Relaxed structures from a DFT study of a Si dangling bond (backed by three N) near the interface of SiO2 on Si3N4

They can include metastable forms and reference structures, such as a clean host or a free molecule. Learned potentials proposed many of the starting structures, and made any amorphous part.

A periodic cell (H21N162O150Si194, net moment 1 μB), relaxed in HSE06:
527
Lattice="11.3 11.3 0 -11.3 11.3 0 0.0291 0.0511 25.4063" pbc="T T T"
O -4.996 10.149 0.143
O 6.304 10.148 0.141
Si -4.433 8.628 0.245
Si 6.869 8.628 0.244
Si -8.082 9.732 0.311
Si 3.217 9.732 0.31
O -0.803 10.589 0.33
O 10.499 10.589 0.328
O -2.285 5.899 0.361
N 1.795 6.478 0.354
N -0.58 7.872 0.439
O -2.286 17.199 0.361
N 1.796 17.776 0.355
N -0.579 19.171 0.438
Si -1.664 2.258 0.698
Si -1.665 13.558 0.7
O 5.001 5.924 0.792
N -7.105 8.371 0.815
N 4.195 8.371 0.814
O 5 17.224 0.792
N 1.679 9.271 0.882
N 1.68 20.569 0.882
O -0.216 2.956 0.952
O -0.216 14.253 0.953
Si 1.155 2.033 1.065
N -7.52 11.148 1.091
N 3.78 11.147 1.091
Si 1.155 13.331 1.066
Si -5.167 16.101 1.083
Si 6.132 16.101 1.083
N -2.998 3.101 1.295
Si 3.484 3.84 1.332
Si -5.789 10.914 1.288
Si 5.511 10.914 1.286
N -2.998 14.401 1.298
Si 3.483 15.138 1.332
Si -1.288 6.618 1.412
Si -1.287 17.917 1.412
N -5.029 12.34 1.626
N 6.271 12.341 1.622
O 2.558 13.849 1.682
O -8.742 13.852 1.683
N -6.207 14.818 1.726
N 5.093 14.817 1.726
N -4.672 7.967 1.831
N 6.629 7.967 1.829
N -2.033 12.177 1.832
N 9.268 12.177 1.829
Si -0.677 11.133 1.887
Si 10.625 11.133 1.885
N -0.092 5.515 2.011
Si 1.527 6.141 1.976
N -0.093 16.812 2.01
Si 1.527 17.437 1.976
Si -3.522 12.902 2.082
Si 7.778 12.902 2.078
N 0.681 0.889 2.216
N 0.682 12.186 2.217
N 2.72 4.971 2.343
N 2.719 16.267 2.345
N -4.185 5.286 2.429
Si -6.266 8.421 2.377
Si 5.035 8.422 2.374
N -4.185 16.587 2.43
Si 1.307 9.2 2.579
Si 1.307 20.497 2.578
Si -5.779 13.461 2.725
Si 5.522 13.46 2.724
Si -3.262 3.898 2.804
N -6.094 10.06 2.804
N 5.208 10.06 2.801
Si -3.263 15.199 2.808
N -2.15 7.111 2.898
H -1.024 9.06 2.946
N -0.314 9.778 2.857
Si -7.543 11.025 2.886
Si 3.759 11.023 2.886
N -2.148 18.411 2.897
H -1.025 20.36 2.944
N -0.314 21.077 2.855
Si -3.905 6.926 2.953
Si -3.903 18.227 2.952
N 1.475 7.55 3.083
N 1.477 18.847 3.084
N -4.223 13.852 3.416
N 7.078 13.851 3.412
Si -0.318 4.622 3.461
H 3.624 6.895 3.474
N -8.915 10.188 3.513
N 2.387 10.187 3.516
Si -0.318 15.919 3.461
H 3.621 18.193 3.468
N -6.992 12.572 3.633
N 4.31 12.569 3.632
N 0.878 3.427 3.744
N -1.807 3.851 3.74
N -6.897 7.488 3.688
N 4.404 7.495 3.689
N 0.877 14.723 3.743
N -1.808 15.149 3.743
Si 0.71 1.695 3.829
Si 0.711 12.993 3.83
Si 2.382 4.242 3.851
Si 2.382 15.535 3.853
H -1.568 1.879 4.102
H -1.565 13.182 4.105
N -0.833 1.281 4.446
N -0.833 12.58 4.447
Si -1.648 6.718 4.533
Si -1.645 18.017 4.532
N -0.14 6 4.647
N -4.479 7.378 4.578
N 6.826 7.384 4.577
N -0.139 17.296 4.646
N 2.411 5.668 4.733
Si 1.342 6.922 4.727
N 2.413 16.961 4.735
Si 1.344 18.215 4.727
N -9.339 12.442 4.902
N 1.963 12.441 4.904
N 3.434 3.528 4.997
N 3.43 14.817 5
N -2.866 5.555 5.109
Si -9.407 10.717 5.099
Si 1.895 10.719 5.103
Si -7.775 13.164 5.105
Si 3.529 13.153 5.107
N -2.867 16.856 5.109
Si -6.06 7.203 5.157
Si 5.245 7.22 5.157
H -3.881 13.76 5.201
H 7.421 13.757 5.192
Si -2.273 4.021 5.456
Si -2.273 15.324 5.46
N 0.327 10.411 5.675
N 0.326 21.711 5.671
N -2.041 7.778 5.843
Si -1.019 11.606 5.778
Si 10.282 11.605 5.776
N -2.035 19.076 5.844
Si -3.519 6.847 5.918
Si -3.516 18.151 5.919
Si 3.307 4.994 5.961
N 4.86 5.685 6.025
N -3.237 14.011 5.96
N 8.062 14.007 5.954
Si 3.309 16.282 5.963
N 4.868 16.961 6.018
N 1.861 7.699 6.214
N -8.232 10.138 6.24
N 3.08 10.144 6.24
N 1.859 18.991 6.214
N -2.383 10.679 6.27
N 8.921 10.676 6.267
H -0.462 5.008 6.37
H -5.751 10.663 6.424
H -0.463 16.312 6.374
N 5.073 8.308 6.543
N -6.24 8.271 6.551
N -1.133 4.305 6.655
N -7.124 12.83 6.681
N 4.191 12.813 6.682
N -1.135 15.611 6.66
Si -7.947 8.519 6.797
Si 3.358 8.524 6.798
Si -2.013 9.082 6.89
Si -2.003 20.381 6.89
Si -7.023 11.127 6.969
Si 4.303 11.105 6.994
N -0.571 0.847 7.314
N -0.577 12.148 7.316
N 2.281 5.168 7.372
N -4.301 6.552 7.393
Si 0.345 10.636 7.382
N 2.284 16.463 7.373
Si -5.51 16.575 7.429
Si 5.792 16.567 7.429
N -4.304 17.859 7.391
Si 0.353 21.937 7.377
Si -3.835 13.789 7.548
Si 7.464 13.78 7.54
N -5.241 14.844 7.642
N 6.062 14.837 7.645
Si 1.834 6.791 7.742
N -3.612 9.161 7.732
N 7.699 9.155 7.733
Si -3.325 10.895 7.743
Si 7.97 10.888 7.733
Si 1.834 18.086 7.742
Si -4.977 8.132 7.846
Si 6.327 8.143 7.846
N -0.551 9.279 7.948
N -4.508 12.17 7.912
N 6.775 12.151 7.888
N -0.541 20.581 7.947
N -9.671 11.507 8.138
N 1.619 11.504 8.147
Si -6.625 13.846 8.082
Si 4.678 13.84 8.084
Si -1.051 3.791 8.243
Si -1.05 15.094 8.247
N 0.583 3.155 8.269
N 3.175 7.686 8.321
N 0.583 14.454 8.27
N 3.169 18.986 8.325
Si 0.53 1.491 8.407
Si 0.523 12.791 8.411
N -2.378 2.709 8.499
N -2.377 14.015 8.506
Si 1.955 4.061 8.627
Si 1.957 15.357 8.628
N -7.089 10.843 8.696
N 4.188 10.839 8.731
N 4.907 16.837 8.848
N 4.908 5.538 8.85
N 0.587 6.948 8.939
N -8.037 14.385 8.875
N 3.263 14.375 8.874
N 0.587 18.246 8.938
N -2.429 11.162 9.183
N 8.865 11.164 9.173
Si -5.641 11.67 9.23
Si 5.649 11.658 9.229
Si 0.23 8.599 9.297
Si 0.242 19.9 9.295
Si 4.304 7.013 9.438
Si -8.71 10.968 9.428
Si 2.571 10.969 9.445
Si 4.302 18.311 9.437
N -5.681 8.143 9.459
N 5.621 8.145 9.458
N -1.08 4.856 9.587
Si -1.899 12.758 9.579
Si 9.406 12.754 9.572
N -1.078 16.158 9.591
H -6.021 16.278 9.607
H 5.28 16.279 9.606
N -6.209 13.158 9.701
N 5.094 13.152 9.703
N 1.676 9.543 9.864
N 1.691 20.846 9.859
N -0.216 1.259 9.963
N -0.221 12.566 9.969
H -1.928 4.832 10.133
H -1.923 16.13 10.141
N 1.708 4.829 10.16
Si 0.246 5.738 10.2
N 1.711 16.127 10.16
Si 0.25 17.038 10.2
N -4.837 10.648 10.291
N 6.465 10.645 10.288
Si -7.739 13.595 10.409
Si 3.56 13.591 10.411
Si -3.253 11.178 10.673
Si 8.048 11.179 10.667
N -8.895 12.293 10.661
N 2.392 12.3 10.673
Si -5.429 9.136 10.837
Si 5.869 9.137 10.837
N -0.406 8.673 10.888
N -0.393 19.978 10.886
N 3.863 6.491 11.028
H -2.507 7.024 11.046
N -2.866 12.875 10.975
N 8.441 12.874 10.97
N 3.867 17.789 11.028
H -2.498 18.336 11.035
Si 2.927 5.021 11.344
Si 2.93 16.319 11.345
Si 0.649 0.854 11.364
Si 0.642 12.161 11.37
Si 1.161 9.206 11.461
Si 1.176 20.508 11.457
N -7.633 14.774 11.704
N 3.671 14.773 11.704
N -0.131 6.247 11.837
Si -1.332 7.528 11.768
N -0.127 17.551 11.836
Si -1.324 18.835 11.763
O -4.247 8.744 11.913
O 7.051 8.742 11.914
N -6.823 9.166 11.906
N 4.474 9.167 11.906
N -2.594 10.757 12.226
N 8.706 10.755 12.22
Si -7.532 7.633 12.311
Si 3.763 7.635 12.311
N -10.35 10.672 12.266
N 0.94 10.673 12.269
N 2.036 8.014 12.393
N 2.042 19.313 12.393
Si -2.221 12.469 12.485
Si 9.083 12.467 12.48
N -0.512 1.588 12.587
N -0.518 12.893 12.592
O 2.236 5.418 12.773
O 2.237 16.717 12.773
Si 1.154 6.614 12.929
O -5.7 16.037 12.932
O 5.603 16.036 12.934
Si 1.158 17.915 12.928
Si -3.858 9.936 12.994
Si 7.441 9.935 12.991
N -5.208 11.059 13.025
N 6.091 11.059 13.022
Si -6.776 14.832 13.248
Si 4.526 14.831 13.248
N -1.69 8.16 13.318
Si -6.682 10.236 13.306
Si 4.617 10.237 13.305
N -1.689 19.463 13.313
H -1.122 8.977 13.515
O -8.03 11.116 13.506
O 3.266 11.114 13.505
H -1.12 20.278 13.515
O -5.894 13.538 13.583
O 5.409 13.538 13.583
N -6.641 7.051 13.747
N 4.656 7.053 13.746
O -3.263 12.94 13.664
O 8.041 12.937 13.657
Si -9.591 10.743 13.786
Si 1.705 10.743 13.786
Si -5.29 5.96 13.911
O -3.845 6.752 13.889
Si -4.792 12.443 13.946
Si 6.511 12.442 13.943
Si -5.292 17.262 13.908
O -3.845 18.052 13.885
Si 0.116 1.878 14.127
Si 0.114 13.181 14.131
O 1.173 3.087 14.199
O 1.174 14.389 14.201
O 0.841 6.884 14.508
Si -2.889 7.941 14.518
O 0.843 18.186 14.507
Si -2.888 19.24 14.512
O 3.592 3.729 14.606
N -3.728 9.442 14.643
N 7.573 9.442 14.64
O -10.361 11.87 14.609
O 0.937 11.872 14.61
O 3.593 15.028 14.606
O 1.514 9.428 14.671
O 1.519 20.727 14.67
N -6.446 9.544 14.889
N 4.855 9.546 14.888
O -1.051 2.138 15.19
Si -6.777 7.918 15.237
Si 4.522 7.919 15.236
O -1.051 13.444 15.195
O -5.1 5.161 15.319
O -5.101 16.464 15.316
Si 2.239 3.292 15.416
Si 2.24 14.592 15.417
Si 1.535 8.024 15.451
O -4.906 11.831 15.459
O 6.399 11.831 15.456
Si 1.537 19.324 15.451
Si -5.012 10.193 15.622
Si 6.29 10.193 15.62
O 3.054 7.634 15.822
O 3.055 18.931 15.823
O -2.189 7.762 15.959
O -2.187 19.059 15.954
O -8.881 13.18 16.247
O 2.419 13.18 16.247
O -5.663 7.398 16.323
O 5.635 7.399 16.322
O 1.532 4.372 16.451
O 1.533 15.671 16.453
Si -4.965 5.97 16.708
Si -4.966 17.271 16.706
Si -1.056 1.983 16.79
O -0.794 5.802 16.832
Si -1.056 13.284 16.795
O -0.794 17.099 16.832
O 0.829 8.243 16.878
O 0.831 19.544 16.877
Si -2 6.793 17.235
O -5.142 9.968 17.234
O 6.16 9.969 17.232
O -2.543 12.845 17.168
O 8.757 12.845 17.166
Si -1.999 18.093 17.232
O 0.091 0.966 17.271
O -3.474 6.101 17.331
O 0.091 12.265 17.273
O -3.475 17.402 17.328
Si 0.212 4.668 17.391
Si -9.604 12.199 17.374
Si 1.696 12.199 17.374
Si 0.213 15.967 17.393
O -0.72 3.369 17.506
O -9.329 10.578 17.487
O 1.971 10.577 17.487
O -0.718 14.668 17.514
O -5.822 16.426 17.741
O 5.478 16.426 17.743
Si 1.223 9.253 18.098
Si 1.224 20.553 18.097
O -6.608 14.095 18.386
O 4.693 14.095 18.387
Si -5.458 10.77 18.613
Si 5.843 10.77 18.611
Si -3.32 13.087 18.552
Si 7.981 13.087 18.55
O -4.016 14.549 18.594
O 7.285 14.549 18.594
O -1.641 7.513 18.656
O -0.202 9.693 18.734
O -4.455 11.998 18.708
O 6.846 11.998 18.707
O -9.027 12.872 18.732
O 2.274 12.871 18.732
Si -5.489 15.213 18.737
Si 5.812 15.212 18.738
O -1.641 18.814 18.652
O -0.201 20.994 18.734
O -6.91 11.465 18.76
O 4.391 11.464 18.758
O 0.592 5.079 18.892
O 0.593 16.383 18.892
Si -7.464 12.942 19.136
Si 3.837 12.942 19.136
O 2.1 8.402 19.191
O 2.101 19.702 19.191
Si -1.319 8.844 19.545
Si -1.319 20.144 19.543
O -2.246 12.797 19.714
O 9.055 12.796 19.712
O -2.735 9.576 19.777
O 8.565 9.575 19.776
O -5.259 9.836 19.927
O 6.042 9.835 19.925
O 3.84 6.568 20.213
O -5.551 15.932 20.174
O 5.75 15.931 20.176
O 3.841 17.868 20.214
Si 0.74 4.965 20.492
Si 2.505 7.471 20.475
Si 0.741 16.266 20.493
Si 2.507 18.771 20.475
O 1.845 3.809 20.725
O -7.376 13.405 20.679
O 3.925 13.404 20.679
O 1.845 15.109 20.724
O 1.314 6.437 20.909
Si -3.928 9.841 20.856
Si 7.373 9.84 20.854
O 1.315 17.737 20.911
Si 4.843 5.615 21.08
O -0.695 8.744 21.053
Si 4.843 16.914 21.081
O -0.695 20.043 21.051
Si -2.33 12.287 21.245
Si 8.971 12.286 21.244
O -0.643 4.541 21.281
O -0.642 15.841 21.282
Si 3.137 3.242 21.511
O -3.633 11.323 21.495
O 7.667 11.322 21.493
Si 3.137 14.541 21.511
O -1.063 11.357 21.613
O 10.238 11.356 21.612
O 2.869 8.452 21.723
O 2.871 19.752 21.723
O -2.332 2.402 22.034
O 3.999 4.54 21.957
O -5.506 6.533 21.983
O 5.794 6.533 21.982
O -4.035 8.71 22.01
O 7.266 8.709 22.008
O -2.333 13.703 22.035
O 3.999 15.84 21.957
Si -0.464 9.953 22.14
Si -0.464 21.251 22.138
O -10.187 10.257 22.37
O 1.113 10.259 22.371
Si -1.257 3.551 22.453
Si -1.256 14.851 22.454
O -8.638 13.767 22.82
O 2.662 13.766 22.82
Si -4.49 7.403 22.878
Si 6.81 7.403 22.876
O -0.013 2.69 22.998
Si -9.117 9.203 22.968
Si 2.182 9.204 22.968
O -0.013 13.989 22.998
O -3.211 6.489 23.282
O -3.211 17.788 23.281
O -1.171 9.459 23.502
O -1.17 20.757 23.5
Si 1.407 2.947 23.683
O -1.975 4.331 23.681
Si 1.407 14.246 23.683
O -1.974 15.631 23.682
O 1.452 4.625 23.754
O 1.272 8.147 23.8
O 1.452 15.924 23.753
O 1.273 19.445 23.8
O 3.673 6.548 24.015
O 3.674 17.848 24.016
O -8.086 9.827 24.065
O 3.214 9.827 24.065
Si -2.966 5.364 24.435
N -5.19 7.788 24.395
N 6.111 7.788 24.394
Si -2.966 16.664 24.435
Si 2.538 5.509 24.589
Si 2.538 16.808 24.589
H -1.753 1.83 24.731
H -1.756 13.13 24.732
O 1.499 1.896 24.913
O 1.498 13.195 24.912
O -4.375 4.767 25.021
O -4.374 16.066 25.022
Si -6.594 7.168 25.139
Si 4.707 7.167 25.138
Si -1.342 9.27 25.092
Si -1.341 20.569 25.091
O 3.351 4.242 25.191
O 3.35 15.541 25.191
Si 1.074 7.995 25.391
O -2.86 8.886 25.358
O 8.442 8.886 25.357
Si 1.076 19.293 25.391
